Relaxed structures: P63mc CdS(11-20) on R-3m SrNiF6(10-10)

1 cell of CdS(11-20) on 1 of SrNiF6(10-10), with [0001] along [0001]; the film is strained by −2.0% and −2.4% in the plane and +2.6% along its normal. The learned potential PET-MAD placed the film on the substrate, for up to three pairs of terminations. DFT then relaxed up to 6 Å on each side of the interface, with the rest of the substrate held and the rest of the film rigid, and the same atoms of each slab alone.

The interface (18 Cd, 54 F, 9 Ni, 18 S and 9 Sr atoms), relaxed in r2SCAN+rVV10:
108
Lattice="6.6016 0 0 0 7.0419 0 0 0 50.4" pbc="T T F"
F 4.314 7.032 6.68
F 6.526 1.197 7.324
F 6.535 5.846 7.337
Ni 5.45 0 8.034
Sr 2.124 0 8.275
F 4.389 1.268 8.754
F 6.538 3.511 8.759
F 4.393 5.772 8.76
F 2.123 2.315 9.301
F 2.119 4.729 9.296
F 6.509 0.005 9.489
Ni 1.083 3.522 10.09
Sr 4.429 3.521 10.186
F 2.215 7.038 10.811
F 0.07 2.296 10.871
F 0.068 4.75 10.866
F 4.356 1.223 11.488
F 2.225 3.526 11.47
F 4.36 5.82 11.492
Ni 3.297 0 12.22
Sr 6.588 0 12.195
F 4.428 3.521 12.83
F 2.228 1.227 12.923
F 2.228 5.815 12.923
F 6.575 2.294 13.539
F 6.575 4.748 13.539
F 4.374 0 13.632
Sr 2.2 3.521 14.247
Ni 5.501 3.521 14.247
F 0.027 0 14.863
F 4.428 2.294 14.956
F 4.428 4.748 14.956
F 2.174 1.227 15.572
F 2.174 5.815 15.572
F 6.575 3.521 15.665
Ni 1.1 0 16.28
Sr 4.401 0 16.28
F 2.228 3.521 16.896
F 0.027 1.227 16.989
F 0.027 5.815 16.989
F 4.374 2.294 17.605
F 4.374 4.748 17.605
F 2.174 0 17.697
Sr 0 3.521 18.313
Ni 3.301 3.521 18.313
F 4.428 0 18.929
F 2.228 2.294 19.022
F 2.228 4.748 19.022
F 6.575 1.227 19.637
F 6.575 5.815 19.637
F 4.377 3.512 19.732
Sr 2.211 0.003 20.323
Ni 5.502 7.035 20.338
F 4.426 5.805 21.04
F 4.433 1.208 21.095
F 6.601 3.59 21.13
F 2.166 2.36 21.706
F 0.009 7.007 21.742
F 2.139 4.815 21.863
Sr 4.375 3.523 22.332
Ni 1.108 3.523 22.534
F 2.221 0.184 23.152
F 0.046 2.264 23.231
F 0.032 4.668 23.402
F 4.305 5.726 23.645
F 4.441 1.26 23.874
F 2.212 3.449 23.954
Sr 6.573 7.01 24.159
Ni 3.333 7.004 24.513
F 2.021 5.859 25.237
F 2.482 1.192 25.511
F 4.549 6.825 25.847
Cd 1.744 3.859 26.313
S 4.243 3.976 26.373
S 0.378 1.799 26.752
Cd 4.442 1.7 27.095
S 0.737 5.081 28.499
Cd 4.797 5.05 28.547
Cd 1.293 0.482 28.678
S 3.823 0.311 28.994
Cd 1.436 4.046 30.709
S 3.978 4.029 30.759
S 0.668 1.625 30.855
Cd 4.759 1.662 30.899
Cd 1.444 0.427 32.931
S 3.971 0.44 32.929
S 0.67 5.068 32.93
Cd 4.745 5.08 32.929
S 0.67 1.547 35.059
Cd 4.745 1.559 35.058
Cd 1.444 3.948 35.059
S 3.971 3.961 35.058
Cd 1.444 0.427 37.188
S 3.971 0.44 37.187
S 0.67 5.068 37.188
Cd 4.745 5.08 37.187
S 0.698 1.506 39.347
Cd 4.768 1.599 39.265
Cd 1.465 3.906 39.267
S 3.997 4.001 39.345
S 3.991 0.501 41.402
S 0.689 5.007 41.404
Cd 1.442 0.375 41.522
Cd 4.742 5.131 41.519
Cd 5.087 1.984 43.093
Cd 1.786 3.52 43.093
S 0.767 1.382 43.712
S 4.069 4.124 43.71

The slab of R-3m SrNiF6(10-10) alone (54 F, 9 Ni and 9 Sr atoms), relaxed in r2SCAN+rVV10:
72
Lattice="6.6016 0 0 0 7.0419 0 0 0 33.6" pbc="T T F"
F 4.314 7.032 7.199
F 6.526 1.197 7.843
F 6.535 5.846 7.856
Ni 5.45 0 8.553
Sr 2.124 0 8.794
F 4.389 1.268 9.273
F 6.538 3.511 9.278
F 4.393 5.772 9.279
F 2.123 2.315 9.82
F 2.119 4.729 9.815
F 6.509 0.005 10.008
Ni 1.083 3.522 10.609
Sr 4.429 3.521 10.705
F 2.215 7.038 11.33
F 0.07 2.296 11.39
F 0.068 4.75 11.385
F 4.356 1.223 12.007
F 2.225 3.526 11.989
F 4.36 5.82 12.011
Ni 3.297 0 12.739
Sr 6.588 0 12.714
F 4.428 3.521 13.349
F 2.228 1.227 13.442
F 2.228 5.815 13.442
F 6.575 2.294 14.058
F 6.575 4.748 14.058
F 4.374 0 14.151
Sr 2.2 3.521 14.767
Ni 5.501 3.521 14.767
F 0.027 0 15.382
F 4.428 2.294 15.475
F 4.428 4.748 15.475
F 2.174 1.227 16.091
F 2.174 5.815 16.091
F 6.575 3.521 16.184
Ni 1.1 0 16.799
Sr 4.401 0 16.799
F 2.228 3.521 17.415
F 0.027 1.227 17.508
F 0.027 5.815 17.508
F 4.374 2.294 18.124
F 4.374 4.748 18.124
F 2.174 0 18.216
Sr 0 3.521 18.832
Ni 3.301 3.521 18.832
F 4.428 0 19.448
F 2.228 2.294 19.541
F 2.228 4.748 19.541
F 6.575 1.227 20.156
F 4.367 3.521 20.244
F 6.575 5.815 20.156
Sr 2.209 0.001 20.906
Ni 5.504 0 20.856
F 4.441 1.222 21.572
F 6.578 3.523 21.592
F 4.44 5.819 21.571
F 2.142 2.301 22.19
F 2.141 4.745 22.192
F 6.579 0 22.268
Sr 4.383 3.522 22.9
Ni 1.122 3.522 22.969
F 2.277 0.004 23.544
F 0.081 2.311 23.754
F 0.081 4.732 23.756
F 4.415 1.265 24.285
F 2.263 3.521 24.296
F 4.415 5.783 24.281
Sr 0.064 0.001 24.797
Ni 3.337 0.002 24.998
F 2.248 1.195 25.694
F 2.248 5.848 25.691
F 4.458 0.002 26.361

The strained slab of P63mc CdS(11-20) alone (18 Cd and 18 S atoms), relaxed in r2SCAN+rVV10:
36
Lattice="6.6016 0 0 0 7.0419 0 0 0 30.72" pbc="T T F"
S 0.777 1.399 6.707
S 4.079 4.147 6.707
Cd 5.097 2.01 7.324
Cd 1.797 3.536 7.33
Cd 1.454 0.392 8.895
Cd 4.755 5.156 8.896
S 4.001 0.522 9.015
S 0.701 5.026 9.018
S 0.713 1.522 11.074
S 4.015 4.022 11.072
Cd 4.783 1.62 11.152
Cd 1.483 3.922 11.152
Cd 1.462 0.445 13.231
S 3.989 0.458 13.229
S 0.688 5.086 13.23
Cd 4.763 5.098 13.229
S 0.688 1.565 15.359
Cd 4.763 1.577 15.358
Cd 1.462 3.966 15.36
S 3.989 3.979 15.358
Cd 1.462 0.445 17.489
S 3.989 0.458 17.487
S 0.688 5.086 17.488
Cd 4.763 5.098 17.487
S 0.716 1.524 19.648
Cd 4.785 1.618 19.566
Cd 1.483 3.924 19.567
S 4.015 4.019 19.645
S 4.009 0.519 21.702
S 0.707 5.026 21.704
Cd 1.46 0.393 21.823
Cd 4.76 5.149 21.819
Cd 5.105 2.002 23.393
Cd 1.804 3.538 23.393
S 0.785 1.4 24.013
S 4.087 4.143 24.011
